Relaxed structures: amorphous Hf0.8Ho0.2O1.63N0.18 on GaN

The learned potential PET-MAD made the insulator by melting and quenching. DFT then relaxed each cell, the stacks only partly.

A periodic stack with two interfaces, and hydrogen caps where the channel is cut (Ga120H18Hf32Ho8N128O73), relaxed in r2SCAN:
379
Lattice="9.5674 5.5237 0 -9.5674 5.5237 0 0 0 46.5957" pbc="T T T"
Ga -3.231 5.447 0.018
Ga -0.031 5.476 0.047
Ga 3.148 5.498 0.034
Ga 6.342 5.518 0.009
Ga 4.694 2.752 0.125
Ga -1.572 8.268 0.124
N -0.026 1.805 0.586
N 1.582 4.555 0.64
N 7.956 4.61 0.625
N 3.162 7.335 0.622
N -3.224 7.364 0.633
N 6.356 7.363 0.619
N 1.566 10.091 0.644
N -4.835 4.545 0.652
N -1.612 4.559 0.656
N 4.751 4.605 0.652
N -6.43 7.328 0.673
N -0.012 7.312 0.684
Ga -0.002 1.838 2.557
Ga 3.172 1.832 2.602
Ga -3.192 1.851 2.574
Ga -4.796 4.592 2.587
Ga -1.596 4.595 2.596
Ga 1.595 4.591 2.588
Ga 4.779 4.609 2.61
Ga 7.974 4.614 2.593
Ga -3.194 7.361 2.599
Ga 0.008 7.356 2.613
Ga 3.187 7.367 2.577
Ga 1.591 10.122 2.582
N 0 0 3.237
N -4.784 2.762 3.237
N -1.595 2.762 3.237
N 1.595 2.762 3.237
N 4.784 2.762 3.237
N -6.378 5.524 3.237
N -3.189 5.524 3.237
N 0 5.524 3.237
N 3.189 5.524 3.237
N 6.378 5.524 3.237
N -1.595 8.286 3.237
N 1.595 8.286 3.237
Ga 0 0 5.194
Ga -4.784 2.762 5.194
Ga -1.595 2.762 5.194
Ga 1.595 2.762 5.194
Ga 4.784 2.762 5.194
Ga -6.378 5.524 5.194
Ga -3.189 5.524 5.194
Ga 0 5.524 5.194
Ga 3.189 5.524 5.194
Ga 6.378 5.524 5.194
Ga -1.595 8.286 5.194
Ga 1.595 8.286 5.194
N -3.189 1.841 5.834
N 0 1.841 5.834
N 3.189 1.841 5.834
N -7.973 4.603 5.834
N -4.784 4.603 5.834
N -1.595 4.603 5.834
N 1.595 4.603 5.834
N 4.784 4.603 5.834
N 7.973 4.603 5.834
N -3.189 7.365 5.834
N 0 7.365 5.834
N 3.189 7.365 5.834
Ga -3.189 1.841 7.791
Ga 0 1.841 7.791
Ga 3.189 1.841 7.791
Ga -7.973 4.603 7.791
Ga -4.784 4.603 7.791
Ga -1.595 4.603 7.791
Ga 1.595 4.603 7.791
Ga 4.784 4.603 7.791
Ga 7.973 4.603 7.791
Ga -3.189 7.365 7.791
Ga 0 7.365 7.791
Ga 3.189 7.365 7.791
N 0 0 8.432
N -4.784 2.762 8.432
N -1.595 2.762 8.432
N 1.595 2.762 8.432
N 4.784 2.762 8.432
N -6.378 5.524 8.432
N -3.189 5.524 8.432
N 0 5.524 8.432
N 3.189 5.524 8.432
N 6.378 5.524 8.432
N -1.595 8.286 8.432
N 1.595 8.286 8.432
Ga 0 0 10.389
Ga -4.784 2.762 10.389
Ga -1.595 2.762 10.389
Ga 1.595 2.762 10.389
Ga 4.784 2.762 10.389
Ga -6.378 5.524 10.389
Ga -3.189 5.524 10.389
Ga 0 5.524 10.389
Ga 3.189 5.524 10.389
Ga 6.378 5.524 10.389
Ga -1.595 8.286 10.389
Ga 1.595 8.286 10.389
N -3.189 1.841 11.029
N 0 1.841 11.029
N 3.189 1.841 11.029
N -7.973 4.603 11.029
N -4.784 4.603 11.029
N -1.595 4.603 11.029
N 1.595 4.603 11.029
N 4.784 4.603 11.029
N 7.973 4.603 11.029
N -3.189 7.365 11.029
N 0 7.365 11.029
N 3.189 7.365 11.029
H -3.189 1.841 12.049
H 0 1.841 12.049
H 3.189 1.841 12.049
H -7.973 4.603 12.049
H -1.595 4.603 12.049
H 4.784 4.603 12.049
H -3.189 7.365 12.049
H 0 7.365 12.049
H 3.189 7.365 12.049
H -3.189 1.841 16.009
H 0 1.841 16.009
H 3.189 1.841 16.009
H -7.973 4.603 16.009
H -1.595 4.603 16.009
H 4.784 4.603 16.009
H -3.189 7.365 16.009
H 0 7.365 16.009
H 3.189 7.365 16.009
N -3.189 1.841 17.029
N 0 1.841 17.029
N 3.189 1.841 17.029
N -7.973 4.603 17.029
N -4.784 4.603 17.029
N -1.595 4.603 17.029
N 1.595 4.603 17.029
N 4.784 4.603 17.029
N 7.973 4.603 17.029
N -3.189 7.365 17.029
N 0 7.365 17.029
N 3.189 7.365 17.029
Ga 0 0 17.669
Ga -4.784 2.762 17.669
Ga -1.595 2.762 17.669
Ga 1.595 2.762 17.669
Ga 4.784 2.762 17.669
Ga -6.378 5.524 17.669
Ga -3.189 5.524 17.669
Ga 0 5.524 17.669
Ga 3.189 5.524 17.669
Ga 6.378 5.524 17.669
Ga -1.595 8.286 17.669
Ga 1.595 8.286 17.669
N 0 0 19.626
N -4.784 2.762 19.626
N -1.595 2.762 19.626
N 1.595 2.762 19.626
N 4.784 2.762 19.626
N -6.378 5.524 19.626
N -3.189 5.524 19.626
N 0 5.524 19.626
N 3.189 5.524 19.626
N 6.378 5.524 19.626
N -1.595 8.286 19.626
N 1.595 8.286 19.626
Ga -3.189 1.841 20.266
Ga 0 1.841 20.266
Ga 3.189 1.841 20.266
Ga -7.973 4.603 20.266
Ga -4.784 4.603 20.266
Ga -1.595 4.603 20.266
Ga 1.595 4.603 20.266
Ga 4.784 4.603 20.266
Ga 7.973 4.603 20.266
Ga -3.189 7.365 20.266
Ga 0 7.365 20.266
Ga 3.189 7.365 20.266
N -3.189 1.841 22.223
N 0 1.841 22.223
N 3.189 1.841 22.223
N -7.973 4.603 22.223
N -4.784 4.603 22.223
N -1.595 4.603 22.223
N 1.595 4.603 22.223
N 4.784 4.603 22.223
N 7.973 4.603 22.223
N -3.189 7.365 22.223
N 0 7.365 22.223
N 3.189 7.365 22.223
Ga 0 0 22.863
Ga -4.784 2.762 22.863
Ga -1.595 2.762 22.863
Ga 1.595 2.762 22.863
Ga 4.784 2.762 22.863
Ga -6.378 5.524 22.863
Ga -3.189 5.524 22.863
Ga 0 5.524 22.863
Ga 3.189 5.524 22.863
Ga 6.378 5.524 22.863
Ga -1.595 8.286 22.863
Ga 1.595 8.286 22.863
N 0 0 24.82
N -4.784 2.762 24.82
N -1.595 2.762 24.82
N 1.595 2.762 24.82
N 4.784 2.762 24.82
N -6.378 5.524 24.82
N -3.189 5.524 24.82
N 0 5.524 24.82
N 3.189 5.524 24.82
N 6.378 5.524 24.82
N -1.595 8.286 24.82
N 1.595 8.286 24.82
Ga -1.604 4.607 25.448
Ga 1.601 4.604 25.44
Ga 0 1.841 25.467
Ga 3.191 1.841 25.49
Ga -3.189 1.851 25.471
Ga -7.965 4.601 25.478
Ga -4.783 4.601 25.479
Ga 4.799 4.601 25.461
Ga -3.187 7.368 25.474
Ga 0.005 7.391 25.457
Ga 3.192 7.377 25.479
Ga -1.588 10.128 25.463
N -3.152 1.888 27.413
N 0.018 1.855 27.436
N -7.931 4.62 27.426
N -4.768 4.619 27.417
N -1.59 4.645 27.384
N 1.63 4.634 27.378
N 4.856 4.615 27.415
N 8.018 4.629 27.401
N -3.175 7.391 27.426
N 3.216 7.392 27.434
N 0.025 7.461 27.395
N 3.192 1.869 27.474
Ga 0.022 5.603 27.914
Ga -1.558 2.821 28.037
Ga 1.577 2.805 28.049
Ga -9.521 5.53 28.042
Ga 3.248 5.545 27.968
Ga 6.443 5.57 28.028
Ga -4.75 2.785 28.141
Ga 4.816 2.781 28.09
Ga -6.344 5.531 28.085
Ga -3.182 5.548 28.058
Ga -1.583 8.317 28.07
Ga 1.627 8.309 28.127
O -0.066 5.798 29.689
O 3.479 5.436 29.815
O 6.846 5.796 29.838
O -1.416 3.018 29.907
O 1.465 3.085 29.921
O -3.432 5.688 29.892
O -1.853 8.514 29.899
O 0.19 10.853 29.907
N -4.619 2.767 30.021
O 4.664 2.807 29.969
O -6.338 5.356 29.954
O 1.816 8.373 29.982
Hf 3.083 3.764 30.812
Hf -2.906 2 30.99
Hf -0.219 4.406 30.965
Hf -1.427 10.173 31.04
Hf -7.861 4.61 31.146
Hf -4.685 4.584 31.086
Ho 3.182 7.122 31.198
Ho -3.236 7.425 31.246
O 1.648 5.085 31.741
O -2.971 3.785 32.056
O 0.105 9.242 32.072
O -6.257 3.715 32.214
O -1.236 5.853 32.191
O -4.83 6.29 32.335
O 5.124 6.698 32.278
N 7.912 6.369 32.362
O -2.895 9.349 32.353
O -7.977 6.165 32.568
O 3.456 3.304 32.747
O -0.14 3.403 32.862
Ho 0.177 7.349 33.183
Hf 6.342 5.519 33.434
Hf -6.413 6.941 33.517
O 2.37 6.973 33.461
Hf -1.901 4.417 33.724
Ho 1.689 4.493 33.845
Hf -0.141 1.484 33.943
Hf 4.024 7.926 34.341
O 1.673 2.459 34.53
O -3.993 3.807 34.474
O -0.036 5.585 34.663
O -2.555 6.011 34.765
O -1.46 2.723 34.931
O 7.816 5.598 34.88
O -0.537 8.398 34.943
N 5.217 6.459 34.973
O -5.779 6.075 35.234
O -8.693 5.705 35.414
Hf -4.007 5.194 35.968
O 3.268 8.483 36.097
Hf -0.877 6.835 36.205
Hf 6.681 7.18 36.209
Hf -0.611 10.082 36.23
Hf -7.116 5.706 36.888
O -3.389 3.5 37.068
O 0.876 6.861 37.117
O -2.52 6.085 37.219
O 8.223 6.231 37.309
O 5.241 3.127 37.391
N -1.379 8.587 37.529
O 1.207 9.715 37.635
O -5.192 5.362 37.684
O 5.753 6.384 37.843
Hf 2.385 7.893 37.84
O 2.119 1.472 38.201
Hf -3.086 7.582 38.449
Ho 4.518 4.698 38.629
O 2.957 6.258 38.838
Hf -3.948 4.014 38.981
Hf 7.341 6.416 39.18
Hf -0.308 9.043 39.274
O 3.733 8.89 39.389
O -2.638 2.729 39.707
O -3.119 5.648 39.802
O 8.903 5.329 39.856
O 1.373 8.033 39.911
O 2.67 4.022 39.955
O -4.547 8.193 39.961
Ho 3.014 1.991 40.07
O 6.086 5.147 40.108
O -0.036 5.514 40.08
N -1.818 8.057 40.176
Hf 1.824 5.72 40.468
Hf -1.624 6.127 41.089
Hf 2.859 8.834 41.289
Hf -3.234 9.092 41.335
O -5.138 4.226 41.869
O 2.928 6.942 42.117
O 2.944 1.845 42.305
O -3.143 7.185 42.315
O 1.429 9.955 42.305
O -1.601 4.525 42.404
O 1.566 4.578 42.48
O -0.016 7.175 42.476
O 6.139 7.232 42.496
O 0.035 1.785 42.56
O 4.753 4.44 42.563
O -1.752 9.805 42.561
Ho -3.581 3.871 43.304
Ho 7.869 6.297 43.373
Hf 3.16 3.472 43.486
Hf -0.116 3.573 43.458
Hf -7.865 6.238 43.513
Hf 4.767 6.346 43.545
Hf -0.093 8.965 43.502
Hf 1.41 6.385 43.726
Hf -3.272 7.337 44.228
N 1.593 2.651 44.601
O 0.004 10.858 44.627
O -1.587 2.737 44.659
O 3.118 5.428 44.673
N 1.319 8.087 44.716
O 4.713 8.053 44.682
O 4.608 2.77 44.827
O 0.138 5.241 44.789
O -6.62 5.538 44.785
N -3.32 5.499 44.781
O 6.206 5.633 44.761
O -1.593 8.259 44.85
Ga 1.578 2.717 46.495
Ga 4.74 8.254 46.536
Ga -1.62 2.741 46.551
Ga -6.397 5.489 46.58
Ga 1.566 8.262 46.552
Ga 0.008 11.005 46.563
